Relaxed surfaces of La3TeI7 (P3m1)

Miller indices refer to the conventional cell with roughly a = 9.4 Å, c = 7.5 Å. A slab's termination, or an adsorbate's site, needn't be the most stable one. Unless it was free, the lattice is the bulk crystal's, which may come from another functional.

A (0001) slab (14 I, 6 La and 2 Te atoms), relaxed in r2SCAN+rVV10 with the first 8 atoms held:
22
Lattice="9.1735 0 0 -4.5867 7.9445 0 0 0 26.2084" pbc="T T F"
Te 0 0 11.45
I -2.269 3.986 11.43
I 2.269 3.986 11.43
I 0 7.916 11.43
I 2.289 1.321 14.825
I 6.885 1.321 14.825
I 0 5.296 14.758
I 4.587 5.302 14.825
I 0 5.296 7.8
I 2.277 1.315 7.878
I 6.896 1.315 7.878
I 4.587 5.315 7.878
La 0 2.574 9.714
La -2.357 6.657 9.714
La 2.357 6.657 9.714
La 0 2.577 16.659
La -2.355 6.656 16.659
La 2.355 6.656 16.659
Te 0 0 18.402
I -2.263 3.99 18.37
I 2.263 3.99 18.37
I 0 7.909 18.37
